Relaxed structures from a DFT study of amorphous Ir80N20; melt-quenched

They can include metastable forms, forms that only their symmetry keeps from distorting, and reference structures, such as a clean host or a free molecule. Many lattices were held, and may come from another functional. Learned potentials proposed many of the starting structures, and made any amorphous part.

A cell of the glass (112 Ir and 28 N atoms), relaxed in PBEsol with its volume free:
140
Lattice="12.5431 0 0 0 12.5431 0 0 0 12.5431" pbc="T T T"
Ir 2.227 1.386 0.293
Ir 4.88 1.102 0.399
Ir 7.641 1.277 0.411
Ir 10.414 7.932 0.539
Ir 3.139 11.579 0.48
Ir 3.413 7.061 0.739
Ir 7.807 10.343 0.669
Ir 11.173 10.483 0.742
Ir 6.097 7.038 0.874
Ir 11.118 2.944 1.058
Ir 1.166 3.67 1.091
Ir 4.422 4.584 1.196
Ir 11.977 5.922 1.172
Ir 8.35 3.619 1.328
N 1.485 12.266 1.469
Ir 5.513 9.466 1.589
Ir 8.505 6.489 1.689
N 9.439 10.749 1.746
Ir 2.627 9.333 1.843
Ir 0.095 8.524 1.907
Ir 6.284 12.015 1.89
N 10.746 1.418 2.013
Ir 6.108 2.648 2.233
Ir 3.398 2.29 2.439
N 3.561 6.016 2.353
Ir 8.94 8.952 2.529
N 12.158 10.39 2.503
N 10.479 0.496 2.625
Ir 10.157 4.635 2.713
Ir 6.519 5.145 2.782
Ir 3.99 11.361 2.996
N 6.519 0.967 3.057
Ir 10.646 7.113 3.116
Ir 1.281 11.302 3.197
N 3.467 0.637 3.324
Ir 12.44 3.667 3.326
Ir 2.424 4.704 3.27
Ir 6.643 7.8 3.394
Ir 0.539 6.423 3.483
Ir 9.506 11.681 3.625
Ir 4.168 8.841 3.819
Ir 8.159 3.362 3.976
N 8.27 10.205 3.999
Ir 6.312 10.435 4.033
Ir 4.559 6.328 4.083
Ir 1.496 8.691 4.13
Ir 11.179 9.531 4.055
Ir 4.726 3.685 4.19
Ir 8.608 6.002 4.373
N 0.084 2.076 4.525
Ir 7.525 0.693 4.572
Ir 1.902 2.764 4.897
Ir 2.558 0.178 5.013
Ir 12.395 0.14 5.135
N 10.376 0.286 5.13
Ir 8.871 8.593 5.077
Ir 10.379 4.225 5.26
Ir 2.24 6.594 5.374
N 12.038 10.72 5.371
Ir 9.474 1.945 5.691
Ir 0.312 4.972 5.66
Ir 4.07 10.52 5.691
Ir 10.812 6.824 5.825
Ir 6.514 6.595 5.907
Ir 1.403 10.55 5.89
N 4.894 3.507 6.074
Ir 6.806 3.84 6.197
Ir 4.307 7.935 6.179
Ir 6.391 11.613 6.265
Ir 12.087 2.578 6.386
N 7.736 8.04 6.522
Ir 9.135 12.006 6.463
Ir 3.786 1.999 6.603
Ir 4.253 5.303 6.574
Ir 10.831 9.932 6.746
Ir 0.559 8.113 6.842
N 2.67 0.454 6.91
N 5.436 0.729 6.876
Ir 8.806 5.356 6.96
Ir 7.306 1.368 7.261
Ir 1.996 3.896 7.333
N 11.195 8.014 7.313
Ir 8.028 9.839 7.34
Ir 11.206 4.739 7.737
Ir 5.459 9.631 7.696
Ir 2.8 9.362 7.799
N 11.418 1.641 7.918
Ir 2.514 6.698 7.946
Ir 11.333 12.31 7.866
N 6.37 3.034 8.038
Ir 7.823 7.38 8.359
Ir 0.459 10.479 8.394
Ir 2.672 11.957 8.434
Ir 5.206 7.033 8.484
Ir 5.4 12.355 8.622
Ir 6.736 4.84 8.702
Ir 10.328 8.658 9.026
Ir 9.441 11.166 9.046
Ir 4.689 2.358 9.06
Ir 12.083 2.81 9.278
N 2.133 4.091 9.284
Ir 3.963 4.847 9.273
N 7.866 1.633 9.39
Ir 0.686 5.415 9.391
Ir 9.322 5.555 9.412
Ir 1.08 8.183 9.536
N 8.902 2.185 9.558
Ir 0.444 0.126 9.803
Ir 2.028 2.193 9.772
Ir 7.011 10.121 9.809
Ir 4.344 10.309 9.795
N 10.468 6.956 9.884
N 7.496 8.19 10.143
Ir 3.229 7.142 10.569
Ir 3.682 0.319 10.677
Ir 6.33 1.128 10.664
N 6.799 4.6 10.652
Ir 1.984 10.606 10.663
Ir 5.666 8.027 10.844
Ir 12.041 9.8 10.875
N 9.865 4.528 11.002
Ir 10.038 2.532 11.147
Ir 11.896 7.031 11.14
Ir 8.15 11.937 11.21
Ir 9.549 9.79 11.268
Ir 10.794 12.303 11.281
Ir 3.814 3.095 11.438
Ir 5.235 5.546 11.421
Ir 11.775 4.46 11.554
Ir 0.066 1.93 11.669
Ir 8.223 5.28 11.836
N 9.278 0.876 11.924
Ir 8.055 7.885 12.01
Ir 5.68 11.234 11.963
Ir 6.341 3.299 12.124
Ir 1.504 5.758 12.072
Ir 3.833 9.297 12.071
Ir 1.385 8.391 12.2
Ir 0.543 11.921 12.339
N 2.709 4.282 12.541

A cell of the glass (112 Ir and 28 N atoms), relaxed in PBEsol with its volume free:
140
Lattice="12.5684 0 0 0 12.5684 0 0 0 12.5684" pbc="T T T"
Ir 2.489 8.581 0.096
Ir 5.978 9.817 0.099
Ir 3.356 2.228 0.165
Ir 3.637 11.046 0.207
Ir 11.351 3.671 0.295
Ir 8.1 6.995 0.615
Ir 2.016 4.52 0.715
Ir 9.491 1.827 0.842
N 7.453 10.989 0.885
N 0.802 1.406 0.976
N 6.585 3.519 1.071
Ir 3.787 6.374 1.088
N 12.036 7.274 1.051
Ir 8.463 4.375 1.246
Ir 5.001 0.47 1.289
Ir 10.354 7.93 1.47
Ir 2.166 0.267 1.581
N 10.353 4.478 1.697
Ir 1.206 6.926 1.782
Ir 8.16 9.378 1.781
Ir 1.659 10.305 1.806
N 4.264 2.251 1.884
Ir 6.105 5.272 1.892
N 10.861 1.232 1.99
Ir 5.933 7.879 2.038
N 8.341 0.921 2.06
N 1.253 3.74 2.215
Ir 12.421 2.357 2.399
N 12.497 10.276 2.381
Ir 10.631 10.383 2.44
Ir 7.135 12.125 2.447
Ir 5.004 10.442 2.51
Ir 3.34 8.42 2.632
Ir 5.794 2.884 2.861
Ir 8.222 6.438 3.107
Ir 11.231 0.161 3.467
Ir 3.667 1.325 3.513
Ir 8.076 2.038 3.534
Ir 9.763 4.232 3.582
Ir 4.433 6.23 3.62
N 0.469 6.904 3.554
Ir 1.954 3.319 3.935
Ir 9.746 8.548 3.881
Ir 2.921 11.325 3.908
N 11.307 3.097 4.002
Ir 1.214 0.754 4.12
N 3.121 4.873 4.128
Ir 7.385 10.207 4.218
Ir 0.173 10.637 4.292
Ir 7.137 4.5 4.429
Ir 5.284 8.576 4.523
Ir 5.426 12.021 4.479
Ir 1.895 6.311 4.652
Ir 2.159 8.967 4.848
Ir 12.241 7.992 4.979
Ir 10.049 10.888 4.956
Ir 4.584 3.922 5.068
Ir 10.005 6.289 5.071
Ir 10.017 1.741 5.164
Ir 7.674 7.852 5.182
Ir 7.979 12.524 5.191
Ir 6.132 1.823 5.385
Ir 12.484 2.674 5.544
N 11.808 6.216 5.903
Ir 12.115 0.027 5.967
Ir 3.289 0.507 5.958
Ir 5.829 6.225 5.986
Ir 4.152 10.308 6.06
Ir 8.999 4.13 6.195
Ir 3.552 7.449 6.338
Ir 1.725 11.098 6.409
Ir 2.352 2.871 6.483
Ir 0.62 5.017 6.54
Ir 10.002 8.47 6.559
Ir 11.949 10.117 6.823
Ir 8.122 10.332 6.793
Ir 6.465 3.917 6.989
Ir 5.577 12.274 7.083
Ir 9.839 12.391 7.086
Ir 8.191 1.821 7.22
Ir 3.867 4.944 7.342
Ir 5.736 8.631 7.278
Ir 4.614 2.197 7.502
Ir 1.398 8.544 7.452
Ir 10.86 2.238 7.603
N 9.004 5.469 7.635
Ir 1.204 0.934 7.732
N 1.972 4.289 7.749
Ir 10.864 6.155 7.674
Ir 7.903 7.163 7.661
N 6.353 10.486 7.683
N 7.073 0.44 8.144
N 8.794 8.907 8.084
Ir 3.545 9.649 8.591
Ir 3.366 12.311 8.616
Ir 5.675 6.259 8.707
N 12.353 1.849 8.795
Ir 9.268 3.951 8.842
Ir 3.107 6.995 8.828
Ir 11.634 8.497 8.797
Ir 1.092 10.805 8.91
Ir 10.985 11.191 9.018
Ir 0.541 6.382 9.055
Ir 8.334 11.745 9.124
N 5.455 2.46 9.25
N 7.418 6.901 9.544
Ir 2.535 4.417 9.576
Ir 6.11 10.247 9.6
Ir 7.05 1.347 9.818
Ir 6.814 3.914 9.781
Ir 9.404 9.413 9.85
Ir 0.109 0.361 10.114
Ir 3.733 2.279 10.146
Ir 11.455 2.931 10.18
Ir 1.415 8.584 10.177
N 4.184 0.265 10.297
Ir 10.876 5.536 10.273
N 10.86 12.472 10.448
N 5.501 5.245 10.453
Ir 4.716 8.206 10.457
Ir 8.302 5.787 10.881
Ir 7.311 8.295 10.964
Ir 9.266 0.665 11.085
Ir 0.527 4.626 11.135
Ir 2.457 0.226 11.231
Ir 2.513 6.394 11.327
Ir 5.703 12.232 11.346
Ir 9.116 3.43 11.37
Ir 10.032 7.592 11.442
Ir 8.051 10.917 11.556
Ir 4.151 4.411 11.665
Ir 1.092 10.665 11.723
Ir 0.871 2.206 11.831
Ir 12.564 7.073 11.788
N 8.014 1.931 12.048
Ir 5.846 6.373 12.046
N 4.18 9.29 11.984
N 11.902 10.441 12.002
Ir 6.071 2.275 12.146
Ir 10.259 9.993 12.484

A cell of the glass (112 Ir and 28 N atoms), relaxed in PBEsol with its volume free:
140
Lattice="12.5884 0 0 0 12.5884 0 0 0 12.5884" pbc="T T T"
N 7.326 6.389 0.35
Ir 0.555 7.23 0.319
Ir 10.414 7.37 0.283
Ir 2.64 10.959 0.679
Ir 9.976 11.279 0.801
Ir 0.642 0.043 0.867
Ir 1.266 2.506 0.999
Ir 8.884 5.332 1.044
Ir 5.114 11.817 1.012
Ir 3.702 3.241 1.198
Ir 7.901 2.785 1.288
Ir 3.293 6.696 1.323
Ir 8.644 8.95 1.331
Ir 11.587 5.3 1.498
N 0.178 8.65 1.509
N 11.603 11.93 1.456
Ir 7.629 12.514 1.526
Ir 4.402 9.238 1.621
N 0.118 3.788 1.805
N 5.145 6.128 1.797
Ir 6.481 7.604 1.774
N 2.907 4.905 1.886
Ir 3.108 0.717 2.076
Ir 5.643 1.655 2.089
Ir 11.121 9.312 2.11
Ir 1.94 8.807 2.217
Ir 5.86 4.271 2.333
Ir 6.61 10.218 2.52
N 9.221 2.693 2.675
Ir 10.088 7.048 2.857
Ir 1.666 11.316 3.054
Ir 9.84 4.351 3.314
Ir 9.099 10.832 3.269
Ir 9.291 0.925 3.373
Ir 0.691 1.275 3.398
Ir 7.709 5.941 3.427
Ir 11.645 11.737 3.375
Ir 4.269 11.166 3.505
Ir 3.364 4.302 3.642
Ir 12.42 3.831 3.675
Ir 5.075 6.394 3.738
N 5.96 1.09 3.869
Ir 8.082 8.52 3.987
Ir 0.257 9.428 4.035
Ir 3.862 8.614 4.168
Ir 6.993 12.173 4.256
Ir 2.749 0.407 4.739
Ir 4.694 2.189 4.69
Ir 6.323 4.316 4.888
Ir 11.866 7.144 4.897
Ir 10.355 9.299 4.908
Ir 11.104 1.909 5.037
N 12.559 5.322 5.002
Ir 1.89 2.769 5.128
Ir 6.094 9.737 5.142
Ir 9.42 6.422 5.346
Ir 10.12 12.069 5.377
N 7.676 3.093 5.505
Ir 2.242 10.614 5.557
Ir 1.844 5.381 5.664
Ir 6.728 7.127 5.686
Ir 1.868 8.04 5.703
Ir 0.147 12.443 5.694
Ir 9.365 3.939 5.812
Ir 8.4 1.272 5.852
Ir 4.15 6.745 6.122
Ir 4.611 11.719 6.109
Ir 4.058 4.126 6.262
Ir 12.287 3.856 6.41
Ir 12.467 9.487 6.506
Ir 4.102 9.249 6.82
Ir 6.25 2.595 6.913
Ir 7.284 11.682 6.861
Ir 3.629 1.394 7.04
N 1.414 6.758 7.121
Ir 10.395 7.981 7.158
Ir 7.666 9.1 7.152
Ir 9.83 10.509 7.17
Ir 6.153 5.112 7.434
Ir 10.277 2.425 7.558
N 12.437 0.24 7.651
Ir 2.013 3.465 7.693
Ir 10.628 5.452 7.675
N 5.632 12.133 7.695
Ir 8.258 6.624 7.842
Ir 1.118 11.275 7.839
N 2.59 0.064 8.202
Ir 5.784 7.476 8.25
Ir 2.836 5.925 8.31
Ir 12.565 7.354 8.306
Ir 8.384 3.984 8.449
Ir 10.651 0.069 8.493
Ir 7.99 1.246 8.47
Ir 0.003 2.018 8.505
N 4.868 9.238 8.662
Ir 5.437 1.041 8.911
Ir 4.472 3.636 8.856
Ir 0.247 4.81 8.933
Ir 11.591 9.877 8.906
N 2.137 10.052 8.902
Ir 8.524 11.278 9.2
Ir 3.03 8.45 9.254
N 4.238 6.844 9.401
Ir 9.185 8.616 9.39
Ir 2.483 1.542 9.458
Ir 6.635 9.477 9.68
N 9.103 0.436 9.889
Ir 10.861 3.499 9.915
Ir 6.888 5.655 9.919
Ir 9.497 5.842 10.032
Ir 2.568 11.578 10.024
Ir 6.736 2.94 10.239
Ir 2.268 4.103 10.412
Ir 1.425 6.776 10.425
Ir 11.796 8.136 10.778
N 11.946 10.053 10.806
Ir 4.484 5.541 10.903
Ir 4.921 12.201 10.915
N 5.659 10.51 11.016
Ir 11 11.673 11.003
Ir 0.475 1.923 11.065
Ir 4.322 2.45 11.18
N 10.942 6.389 11.212
N 10.323 2.436 11.434
Ir 8.657 10.1 11.448
Ir 8.055 7.569 11.52
N 2.399 10.354 11.486
Ir 8.92 3.736 11.554
Ir 12.407 5.083 11.567
N 12.333 0.252 11.709
Ir 8.958 1.045 11.776
N 1.077 3.633 11.943
Ir 2.785 8.54 11.935
Ir 2.72 0.701 12.015
N 3.644 6.771 12.043
Ir 6.358 1.286 12.231
N 4.678 4.036 12.261
Ir 6.587 4.609 12.396
N 8.37 11.87 12.375
Ir 6.352 9.552 12.505
